Relaxed surfaces of LaNi2B2 (C2/c)

Miller indices refer to the conventional cell with roughly a = 8.6 Å, b = 5.6 Å, c = 6.9 Å, beta = 127.5°. A slab's termination, or an adsorbate's site, needn't be the most stable one. Unless it was free, the lattice is the bulk crystal's, which may come from another functional.

A (110) slab with La7Ni4 beyond the crystal's formula (B18La16Ni22), relaxed in r2SCAN:
56
Lattice="5.158 0 0 -1.6465 11.6545 0 0 0 29.8363" pbc="T T F"
La 0.903 7.718 7.952
La 3.631 10.283 8.756
La 2.475 1.273 9.125
La 3.457 4.856 9.136
Ni 3.415 7.617 9.55
B 5.002 0.922 10.398
B -0.027 7.028 10.434
B 1.75 6.898 10.458
Ni 4.727 2.861 10.557
Ni 0.664 5.15 10.604
Ni 0.969 8.817 10.601
Ni 2.041 11.088 10.752
Ni -0.39 11.368 11.275
Ni 3.454 6.007 11.491
B 4.492 4.27 12.032
La 1.94 2.869 12.177
La 3.516 8.84 12.207
B 0.907 10.169 12.206
La 0.956 6.404 13.226
La 4.315 0.629 13.263
B 3.603 5.116 13.337
B 0.068 11.034 13.452
Ni 4.555 3.449 13.96
Ni 1.1 9.356 14.063
Ni 3.474 6.696 14.746
Ni 1.622 0.906 14.87
B 1.171 2.877 14.875
B -0.483 8.368 14.902
B 2.92 8.683 14.934
B 2.912 2.519 14.962
Ni 2.461 4.489 14.966
Ni -1.037 10.354 15.09
Ni 1.336 7.694 15.773
Ni 4.686 1.946 15.876
B 2.369 6.016 16.385
B 0.48 0.279 16.5
La -0.231 4.767 16.573
La 1.481 10.647 16.61
B 1.529 6.881 17.63
La -1.08 8.21 17.63
La 2.144 2.526 17.66
B 4.749 1.126 17.804
Ni -1.017 11.043 18.345
Ni 2.827 5.682 18.561
Ni 0.396 5.962 19.085
Ni 3.419 0.245 19.232
Ni 1.468 8.233 19.235
Ni 4.515 2.534 19.279
B 4.239 4.473 19.438
B 2.464 10.022 19.402
B 0.687 10.152 19.379
Ni -0.978 9.433 20.286
La 0.627 0.54 20.7
La 1.609 4.122 20.711
La 3.964 6.767 21.08
La 1.533 9.332 21.884

A (110) slab with La6Ni6 beyond the crystal's formula (B20La16Ni26), relaxed in r2SCAN:
62
Lattice="6.7478 0 0 -1.5464 8.9088 0 0 0 31.2277" pbc="T T F"
La 4.374 7.719 8.425
La 1.412 4.328 8.667
Ni 5.403 5.632 9.338
La 4.952 2.844 9.677
La 0.788 8.067 9.819
Ni 0.572 1.534 10.159
Ni 3.177 5.795 10.271
B 6.088 0.144 10.939
B 3.401 7.67 11.091
B 0.735 3.252 11.208
Ni 0.053 5.223 11.181
Ni 4.164 0.601 11.322
B 1.924 4.578 11.3
Ni 2.7 2.69 11.376
Ni 5.352 7.172 11.354
Ni 6.023 2.07 12.178
Ni 1.902 6.588 12.15
B 4.078 2.024 12.796
La 4.316 4.878 12.833
B -0.03 6.562 12.792
La 1.571 0.53 12.938
La 3.522 8.398 13.943
La 0.89 4.032 13.955
B 5.258 2.307 14.091
B 1.13 6.814 14.092
Ni 3.315 2.347 14.703
Ni -0.824 6.837 14.682
Ni -0.073 1.688 15.519
Ni 2.531 6.134 15.52
B 3.319 4.23 15.572
B 4.497 5.568 15.557
B 1.882 1.111 15.656
Ni 5.274 3.654 15.708
Ni 1.124 8.117 15.708
B -0.842 8.682 15.671
Ni 1.886 2.995 16.525
Ni 4.479 7.413 16.546
B -0.057 3.035 17.137
B 2.525 7.436 17.135
La 4.311 1.309 17.272
La 0.133 5.852 17.284
La 3.63 4.812 18.29
La 0.886 0.464 18.394
B 1.123 3.318 18.432
B 3.685 7.688 18.436
Ni 5.926 3.272 19.05
Ni 1.753 7.663 19.077
B 3.278 0.764 19.928
Ni 2.502 2.652 19.852
Ni 1.037 4.741 19.906
Ni 5.051 7.079 19.873
Ni 5.149 0.119 20.047
B 4.467 2.09 20.02
B 0.254 6.581 20.137
B -0.886 5.197 20.289
Ni 0.478 8.455 20.957
Ni 4.63 3.808 21.069
La 2.867 6.183 21.409
La 0.249 2.498 21.55
Ni 5 8.618 21.89
La 3.789 1.014 22.561
La -0.719 6.532 22.803

A (110) slab with La5Ni2 beyond the crystal's formula (B22La16Ni24), relaxed in r2SCAN:
62
Lattice="6.7478 0 0 -1.5464 8.9088 0 0 0 29.8363" pbc="T T F"
La 0.097 8.661 7.784
La 3.871 5.43 8.018
La 0.753 3.817 9.019
La 4.85 0.278 9.066
B 1.215 6.632 9.193
Ni 3.109 2.47 9.436
Ni -0.829 6.704 9.551
B 1.952 1.014 10.249
B -0.78 8.563 10.442
B 3.319 4.182 10.49
Ni 2.601 6.124 10.467
Ni 0.03 1.505 10.618
B 4.544 5.481 10.59
Ni 5.283 3.577 10.67
Ni 1.178 8.029 10.658
Ni 4.479 7.444 11.374
Ni 1.879 2.963 11.484
B -0.066 2.917 12.087
B 2.549 7.451 12.084
La 4.183 1.405 12.232
La 0.132 5.755 12.191
La 0.923 0.37 13.249
La 3.502 4.915 13.253
B 1.111 3.197 13.394
B 3.741 7.704 13.361
Ni 5.919 3.237 14.005
Ni 1.782 7.721 13.99
Ni 2.524 2.57 14.82
Ni 5.126 7.023 14.832
B 4.488 2 14.936
B -0.833 5.116 14.901
B 0.345 6.456 14.884
Ni 5.277 0.093 15.004
B 3.31 0.66 14.952
Ni 1.131 4.547 15.016
Ni 4.484 3.88 15.832
Ni 0.327 8.304 15.846
B 2.544 3.92 16.443
B 5.116 8.321 16.475
La 0.153 2.202 16.584
La 2.733 6.746 16.587
La 3.523 1.362 17.645
La -0.527 5.711 17.605
B 3.721 4.2 17.749
B -0.44 8.574 17.752
Ni 1.776 4.153 18.353
Ni 4.377 8.581 18.462
B 5.858 1.635 19.246
Ni 5.12 3.54 19.166
Ni 3.625 5.611 19.219
Ni 0.93 7.996 19.178
B 0.336 2.935 19.346
Ni 1.054 0.992 19.369
B 2.888 7.462 19.395
B 1.703 6.103 19.587
Ni 4.484 0.413 20.285
Ni 0.546 4.647 20.4
B 2.44 0.484 20.644
La 2.902 3.3 20.818
La 5.553 6.838 20.771
La -0.216 1.686 21.818
La 2.012 7.364 22.052

A (110) slab with La2 beyond the crystal's formula (B12La8Ni12), relaxed in r2SCAN:
32
Lattice="5.158 0 0 1.7558 5.8273 0 0 0 29.8363" pbc="T T F"
La 4.129 1.414 7.983
La 2.988 4.579 8.886
B 5.644 3.383 9.234
Ni 1.471 1.656 9.556
B 5.029 0.706 10.513
B 3.277 1.089 10.534
Ni 5.487 4.932 10.467
Ni 4.497 2.727 10.755
Ni 1.655 0.113 11.433
B 4.391 4.298 12.113
La 1.86 3.025 12.186
La 4.33 0.578 13.265
B 3.56 5.191 13.395
Ni 4.529 3.468 13.986
Ni 1.65 0.89 14.83
B 2.911 2.53 14.932
B 1.172 2.865 14.904
Ni 2.433 4.506 15.006
Ni 4.713 1.928 15.851
B 0.523 0.205 16.441
La 4.912 4.818 16.571
La 2.224 2.37 17.65
B 4.85 1.097 17.723
Ni 2.428 5.282 18.403
Ni 4.744 2.668 19.081
B 5.964 4.307 19.303
B 4.212 4.689 19.324
Ni 3.754 0.463 19.37
Ni 2.612 3.74 20.28
B 3.597 2.013 20.603
La 1.095 0.817 20.951
La 5.112 3.982 21.853

A (110) slab with La3Ni2 beyond the crystal's formula (B10La8Ni12), relaxed in r2SCAN:
30
Lattice="5.158 0 0 1.7558 5.8273 0 0 0 29.8363" pbc="T T F"
La 4.162 1.445 7.989
La 2.733 4.497 9.137
Ni 1.58 1.529 9.523
B 5.057 0.852 10.504
B 3.297 1.155 10.514
Ni 5.475 5.056 10.482
Ni 4.524 2.808 10.653
Ni 1.639 0.162 11.52
B 4.372 4.307 12.088
La 1.829 2.991 12.202
La 4.332 0.561 13.254
B 3.566 5.167 13.406
Ni 4.521 3.464 13.985
Ni 1.658 0.89 14.818
B 2.917 2.523 14.921
B 1.166 2.873 14.916
Ni 2.425 4.505 15.019
Ni 4.72 1.931 15.851
B 0.517 0.229 16.43
La 4.909 4.834 16.582
La 2.254 2.405 17.634
B 4.869 1.088 17.748
Ni 2.444 5.234 18.317
Ni 4.717 2.588 19.183
B 5.944 4.241 19.323
B 4.185 4.544 19.332
Ni 3.766 0.34 19.355
Ni 2.503 3.866 20.313
La 1.35 0.899 20.699
La 5.079 3.95 21.848

A (110) slab with La6Ni2 beyond the crystal's formula (B20La16Ni22), relaxed in r2SCAN:
58
Lattice="5.158 0 0 -1.6465 11.6545 0 0 0 29.8363" pbc="T T F"
La 1.05 7.775 8.138
La 1.356 2.024 8.895
La 3.488 4.889 8.935
La -1.05 10.342 9.01
Ni 3.452 7.511 9.637
Ni 1.83 10.813 10.377
B 4.904 0.735 10.53
Ni 0.558 4.886 10.49
B 1.769 6.601 10.54
B 0.006 6.825 10.533
B 3.25 1.09 10.592
Ni 4.347 2.754 10.694
Ni 1.036 8.549 10.743
Ni 1.543 0.175 11.462
Ni 3.505 5.924 11.499
B 4.436 4.264 12.105
B 0.895 10.152 12.073
La 1.846 3.024 12.222
La 3.549 8.828 12.202
La 4.282 0.553 13.254
La 0.973 6.381 13.292
B 3.626 5.156 13.425
B 0.103 11.016 13.377
Ni 4.542 3.443 13.983
Ni 1.092 9.284 13.951
Ni 1.611 0.899 14.808
Ni 3.44 6.711 14.831
B 2.909 2.516 14.91
B 1.175 2.88 14.926
B -0.484 8.355 14.911
B 2.92 8.695 14.925
Ni 2.472 4.496 15.029
Ni -1.003 10.339 15.006
Ni 4.699 1.953 15.854
Ni 1.345 7.766 15.885
B 0.457 0.239 16.411
B 2.334 6.034 16.459
La 1.464 10.669 16.545
La -0.198 4.843 16.582
La 2.237 2.371 17.615
La -1.112 8.222 17.634
B 4.806 1.131 17.731
B 1.541 6.898 17.763
Ni -1.068 11.126 18.337
Ni 2.54 5.221 18.374
Ni -0.263 2.642 19.142
Ni 1.401 8.502 19.093
B 0.833 4.306 19.244
Ni 3.525 0.509 19.346
B 4.337 4.66 19.306
B 2.431 10.225 19.303
B 0.668 10.449 19.297
Ni 0.607 6.237 19.459
Ni -1.016 9.54 20.199
La 3.487 6.708 20.826
La 0.595 0.506 20.902
La 2.727 3.371 20.941
La 1.387 9.275 21.698

A (110) slab with La6Ni6 beyond the crystal's formula (B20La16Ni26), relaxed in r2SCAN:
62
Lattice="6.086 0 0 -2.9761 9.8774 0 0 0 31.2277" pbc="T T F"
La 4.726 3.761 8.615
La 2.653 8.696 8.633
Ni -0.516 7.829 9.325
La 2.376 1.063 9.654
La 1.297 5.678 9.787
Ni 5.392 1.285 10.22
Ni 3.946 6.389 10.227
B 4.287 2.743 11.113
B 4.054 4.534 11.101
Ni 0.76 8.542 11.141
Ni 2.408 3.432 11.335
Ni -0.078 3.79 11.348
B 2.715 7.683 11.258
Ni -1.664 8.869 11.332
B 2.488 9.456 11.279
Ni 4.012 0.935 12.176
Ni 2.665 5.795 12.219
B 1.306 4.388 12.791
La -0.658 6.501 12.822
B -0.238 9.368 12.797
La 0.751 1.517 12.922
La 3.82 3.366 13.966
La 2.264 8.332 13.951
B 3.345 0.516 14.118
B 1.901 5.424 14.094
Ni 0.533 4.029 14.686
Ni -0.969 8.989 14.69
Ni 4.789 1.096 15.548
Ni 3.337 6.04 15.484
B 0.457 2.126 15.639
B -0.823 5.321 15.588
B -0.996 7.094 15.573
B 0.631 0.353 15.655
Ni 2.384 1.407 15.744
Ni 0.932 6.351 15.679
Ni -0.899 3.418 16.541
Ni -2.372 8.336 16.538
B 3.82 2.023 17.134
B 2.376 6.931 17.11
La 1.901 4.081 17.261
La 0.48 8.992 17.276
La -1.116 5.929 18.306
La 0.292 0.946 18.405
B 4.415 3.059 18.437
B 2.982 7.956 18.43
Ni 3.056 1.651 19.008
Ni 1.708 6.512 19.052
Ni -0.287 3.656 19.88
Ni 3.313 4.015 19.892
B 0.257 7.868 19.948
Ni -1.677 8.455 19.895
B 0.029 9.641 19.969
B 1.667 2.913 20.127
B 1.434 4.703 20.115
Ni 1.985 8.782 20.086
Ni 1.775 1.058 21.001
Ni 0.329 6.161 21.008
La 4.423 1.769 21.441
La 3.345 6.384 21.574
Ni -2.826 9.495 21.902
La 0.994 3.686 22.612
La 0.091 8.628 22.595

A (110) slab with La5Ni4 beyond the crystal's formula (B22La16Ni26), relaxed in r2SCAN:
64
Lattice="6.7478 0 0 -1.5464 8.9088 0 0 0 31.2277" pbc="T T F"
Ni -0.471 5.835 8.524
La 4.341 7.875 8.455
La 1.677 4.225 8.62
La 5.107 2.929 9.63
La 0.849 8.085 9.681
B 5.186 5.731 10.059
Ni 0.585 1.513 10.179
Ni 3.252 5.863 10.31
B 6.087 0.165 11.012
Ni -0.009 5.248 11.145
B 3.341 7.73 11.142
B 0.764 3.283 11.198
Ni 4.164 0.684 11.281
B 1.908 4.623 11.288
Ni 2.725 2.737 11.367
Ni 5.297 7.189 11.438
Ni 1.88 6.569 12.126
Ni 6.035 2.081 12.187
B 4.093 2.046 12.795
B -0.034 6.553 12.79
La 1.622 0.519 12.895
La 4.295 4.854 12.884
La 0.901 4.025 13.949
La 3.528 8.409 13.946
B 5.262 2.316 14.097
B 1.138 6.807 14.083
Ni 3.315 2.35 14.699
Ni -0.824 6.832 14.683
Ni -0.071 1.688 15.509
Ni 2.531 6.138 15.529
B 1.885 1.114 15.623
B 3.316 4.228 15.605
B 4.489 5.565 15.586
B -0.834 8.685 15.641
Ni 5.272 3.654 15.718
Ni 1.124 8.113 15.699
Ni 1.886 2.991 16.529
Ni 4.479 7.419 16.545
B -0.061 3.025 17.131
B 2.517 7.444 17.145
La 4.301 1.317 17.279
La 0.127 5.842 17.282
La 0.906 0.488 18.344
La 3.579 4.822 18.333
B 1.109 3.295 18.433
B 3.689 7.698 18.438
Ni 5.914 3.261 19.041
Ni 1.775 7.681 19.102
Ni 5.106 7.061 19.789
B 3.294 0.719 19.939
Ni 2.477 2.605 19.861
Ni 1.038 4.657 19.947
B 4.437 2.058 20.03
Ni 5.211 0.094 20.083
B 0.314 6.52 20.085
B -0.886 5.176 20.216
Ni 0.403 8.387 20.918
Ni 4.616 3.829 21.049
B 5.217 8.519 21.169
La 2.806 6.166 21.547
La 0.095 2.413 21.598
La 3.525 1.116 22.608
Ni 4.126 8.416 22.703
La -0.686 6.376 22.773

A (110) slab with La3Ni4 beyond the crystal's formula (B10La8Ni14), relaxed in r2SCAN:
32
Lattice="5.158 0 0 1.7558 5.8273 0 0 0 31.2277" pbc="T T F"
La 2.778 5.318 8.617
Ni 2.662 1.736 9.306
La 5.114 2.777 9.61
Ni 5.39 5.606 10.268
Ni 2.442 3.206 11.192
B 3.741 4.819 11.216
B 1.971 5.129 11.229
Ni 1.386 0.963 11.37
Ni 5.484 4.154 12.189
B 1.305 2.494 12.798
La 3.901 1.212 12.861
La 3.013 4.603 13.962
B 5.649 3.375 14.102
Ni 1.447 1.673 14.69
Ni 5.492 4.918 15.525
B 4.991 0.732 15.626
B 3.248 1.066 15.602
Ni 4.502 2.707 15.703
Ni 1.634 0.125 16.538
B 4.345 4.251 17.125
La 1.824 3.023 17.266
La 4.337 0.586 18.367
B 3.531 5.131 18.43
Ni 4.511 3.472 19.038
Ni 1.695 0.835 19.857
B 2.865 2.497 19.999
B 1.095 2.807 20.012
Ni 2.395 4.42 20.036
Ni 4.604 2.02 20.96
La 4.88 4.849 21.617
Ni 0.419 0.062 21.921
La 2.058 2.307 22.611

A (110) slab with La7Ni4 beyond the crystal's formula (B18La16Ni22), relaxed in r2SCAN:
56
Lattice="6.7478 0 0 -1.5464 8.9088 0 0 0 29.8363" pbc="T T F"
La 0.942 8.079 8.223
La 5.455 0.731 8.783
La 1.171 3.749 9.035
La 4.634 5.927 9.038
Ni 3.269 2.242 9.545
B 1.963 0.971 10.3
B -0.644 8.462 10.421
B 3.426 4.015 10.548
Ni 2.61 5.976 10.523
Ni 5.344 3.417 10.556
Ni 0.075 1.411 10.779
Ni 1.395 8.122 10.788
Ni 4.303 7.903 11.27
Ni 1.892 2.919 11.525
B -0.079 2.984 12.08
La 0.008 5.864 12.1
B 2.625 7.308 12.158
La 4.213 1.363 12.259
La 3.518 4.866 13.236
La 0.924 0.396 13.282
B 1.094 3.248 13.387
B 3.758 7.674 13.413
Ni 5.918 3.264 14.004
Ni 1.765 7.692 13.982
Ni 2.516 2.553 14.83
Ni 5.142 7.028 14.816
B -0.844 5.124 14.878
B 0.34 6.46 14.87
Ni 5.261 0.088 15.02
B 3.315 0.657 14.966
B 4.499 1.992 14.958
Ni 1.139 4.563 15.006
Ni 4.484 3.853 15.832
Ni 0.343 8.333 15.854
B 2.561 3.868 16.449
B 5.099 8.351 16.424
La 0.137 2.251 16.6
La 2.731 6.721 16.554
La -0.557 5.753 17.578
La 3.647 1.252 17.736
B -0.516 8.717 17.679
B 3.734 4.132 17.756
Ni 1.763 4.198 18.311
Ni 4.553 8.122 18.567
Ni 0.714 7.903 19.049
Ni 3.58 5.705 19.058
Ni 1.045 1.14 19.313
B 0.229 3.102 19.288
Ni 5.059 3.699 19.28
B 2.752 7.563 19.415
B 1.692 6.146 19.536
Ni 0.387 4.874 20.291
La 5.768 1.189 20.798
La 2.484 3.368 20.801
La 4.948 6.385 21.054
La 1.166 7.947 21.614

A (110) slab with La7Ni6 beyond the crystal's formula (B18La16Ni24), relaxed in r2SCAN:
58
Lattice="6.7478 0 0 -1.5464 8.9088 0 0 0 29.8363" pbc="T T F"
La 4.077 4.844 8.097
La 0.681 7.547 8.323
La 5.271 0.229 8.963
La 0.81 3.608 9.146
Ni 3.246 2.273 9.529
Ni 5.372 6.596 9.677
B 1.953 0.912 10.18
Ni 2.914 6.085 10.4
B 3.285 4.039 10.494
B -0.625 8.447 10.529
Ni 5.241 3.387 10.58
Ni 0.072 1.351 10.783
Ni 1.436 8.143 10.819
Ni 4.382 7.847 11.444
Ni 1.878 2.907 11.534
La 0.093 5.816 12.049
B -0.089 2.945 12.085
B 2.623 7.308 12.165
La 4.209 1.378 12.272
La 3.526 4.874 13.186
La 0.929 0.412 13.368
B 1.094 3.243 13.387
B 3.743 7.68 13.443
Ni 5.909 3.237 14.004
Ni 1.758 7.723 13.964
Ni 2.525 2.577 14.826
B -0.83 5.118 14.842
B 0.345 6.456 14.825
Ni 5.147 7.021 14.797
Ni 5.255 0.095 15.039
B 3.31 0.66 15.012
B 4.485 1.998 14.994
Ni 1.13 4.54 15.01
Ni 4.494 3.879 15.833
Ni 0.351 8.302 15.873
B 2.561 3.874 16.45
B 5.113 8.346 16.393
La 2.726 6.704 16.468
La 0.129 2.242 16.65
La -0.554 5.739 17.565
B -0.515 8.717 17.671
La 3.562 1.301 17.788
B 3.744 4.171 17.752
Ni 1.777 4.209 18.302
Ni 4.474 8.178 18.392
Ni 0.673 7.882 19.018
Ni 3.583 5.765 19.053
B 0.37 3.077 19.342
Ni 5.162 3.73 19.256
B 2.734 7.578 19.308
Ni 0.741 1.031 19.436
B 1.702 6.204 19.656
Ni 5.031 0.521 20.16
Ni 0.409 4.844 20.307
La 2.845 3.509 20.69
La 5.132 6.888 20.874
La 1.428 8.479 21.513
La 6.325 2.273 21.739

A (110) slab with La8Ni8 beyond the crystal's formula (B16La16Ni24), relaxed in r2SCAN:
56
Lattice="5.158 0 0 -1.6465 11.6545 0 0 0 29.8363" pbc="T T F"
La 0.877 7.514 7.807
La 3.704 10.029 8.725
La 2.629 0.985 9.034
La 3.256 4.796 8.975
Ni 3.375 7.477 9.44
Ni 0.024 1.124 9.973
B -0.042 7.043 10.316
B 1.708 6.854 10.401
Ni 4.39 3.164 10.588
Ni 1.067 8.778 10.603
Ni 0.592 5.184 10.66
Ni 2.237 10.922 10.768
Ni -0.317 11.268 11.323
Ni 3.389 5.914 11.429
La 1.85 2.93 12.113
B 4.449 4.357 12.174
La 3.587 8.704 12.195
B 0.983 10.101 12.175
La 4.317 0.641 13.139
La 0.948 6.416 13.251
B 3.573 5.197 13.431
B 0.099 11.016 13.395
Ni 4.544 3.492 14.021
Ni 1.125 9.339 14.039
Ni 1.641 0.901 14.819
Ni 3.457 6.706 14.845
B 2.911 2.521 14.945
B 1.172 2.875 14.892
B -0.486 8.366 14.919
B 2.923 8.684 14.917
Ni 2.443 4.495 15.018
Ni -1.021 10.344 14.992
Ni 4.697 1.904 15.816
Ni 1.312 7.712 15.797
B 0.511 0.199 16.405
B 2.338 6.035 16.442
La 1.489 10.634 16.586
La -0.234 4.755 16.697
La -1.15 8.346 17.641
B 4.792 1.039 17.662
La 2.233 2.466 17.724
B 1.454 6.949 17.661
Ni -0.953 11.136 18.407
Ni 2.754 5.782 18.513
Ni 0.2 6.128 19.069
Ni 3.491 0.211 19.177
Ni -0.306 2.232 19.249
Ni 1.37 8.272 19.233
B 0.729 10.196 19.435
B 2.479 10.007 19.52
Ni 4.059 4.272 19.863
Ni -0.938 9.573 20.397
La 1.454 4.411 20.802
La 0.827 0.599 20.861
La 3.891 7.022 21.111
La 1.56 9.536 22.03

A (110) slab with La8Ni10 beyond the crystal's formula (B16La16Ni26), relaxed in r2SCAN:
58
Lattice="5.158 0 0 -1.6465 11.6545 0 0 0 31.2277" pbc="T T F"
La -0.519 11.604 8.555
La 3.729 2.601 9.105
Ni 1.113 2.54 9.51
La 1.999 8.894 9.618
La 1.023 5.238 9.695
Ni 2.069 11.504 10.2
Ni 3.706 5.162 10.776
B 0.404 10.819 11.149
B -1.375 10.964 11.107
Ni 3.007 7.225 11.306
Ni -0.687 9.13 11.337
Ni 1.301 1.054 11.375
Ni 2.474 3.287 11.432
Ni -0.004 3.561 11.917
Ni 2.103 9.898 12.13
La 3.887 1.107 12.842
La 0.529 6.964 12.846
B 1.306 2.46 12.885
B 3.144 8.375 12.911
La 2.988 4.662 13.788
B 0.406 3.412 14.049
La -0.367 10.445 13.977
B 2.261 9.229 14.158
Ni 1.438 1.717 14.732
Ni 3.226 7.518 14.729
Ni 0.299 4.935 15.49
B 4.993 0.753 15.628
B 3.245 1.045 15.6
B 1.586 6.538 15.622
B -0.152 6.915 15.606
Ni 2.145 10.733 15.576
Ni 4.447 2.72 15.652
Ni 1.135 8.518 15.738
Ni 1.643 0.081 16.496
Ni 3.366 5.935 16.499
B 4.331 4.224 17.07
B 1.028 10.041 17.179
La 1.801 3.008 17.251
La 3.604 8.791 17.439
B 3.448 5.078 18.317
B 0.128 10.993 18.342
La 4.351 0.691 18.386
La 0.905 6.489 18.381
Ni 4.489 3.556 19.098
Ni 1.437 9.892 19.311
Ni -1.04 10.166 19.795
Ni 1.78 0.745 19.853
Ni 2.121 4.323 19.89
Ni 3.585 6.228 19.922
B 2.809 2.489 20.121
B 1.03 2.634 20.079
Ni 2.886 8.291 20.452
Ni 4.523 1.949 21.028
La 0.411 8.215 21.533
La -0.566 4.559 21.61
Ni 0.321 10.913 21.717
La 2.863 10.852 22.123
La 1.953 1.849 22.673

A (110) slab with La5Ni6 beyond the crystal's formula (B6La8Ni12), relaxed in r2SCAN:
26
Lattice="5.158 0 0 1.7558 5.8273 0 0 0 29.8363" pbc="T T F"
La 1.898 4.241 8.947
La 2.765 1.026 8.997
Ni 5.343 1.409 9.985
Ni 4.293 3.5 10.33
Ni 5.753 5.37 10.881
Ni 3.112 5.579 11.351
B 4.421 4.36 12.139
La 1.84 2.835 12.15
La 4.339 0.621 13.269
B 3.515 5.192 13.4
Ni 4.529 3.497 14.001
Ni 1.675 0.89 14.839
B 2.914 2.534 14.935
B 1.169 2.861 14.901
Ni 2.408 4.505 14.997
Ni 4.712 1.898 15.836
B 0.569 0.204 16.436
La 4.903 4.775 16.568
B 4.82 1.035 17.698
La 2.243 2.56 17.686
Ni 2.727 5.644 18.486
Ni 3.488 0.026 18.956
Ni 4.949 1.895 19.506
Ni 3.898 3.987 19.851
La 1.318 4.369 20.839
La 2.186 1.154 20.889
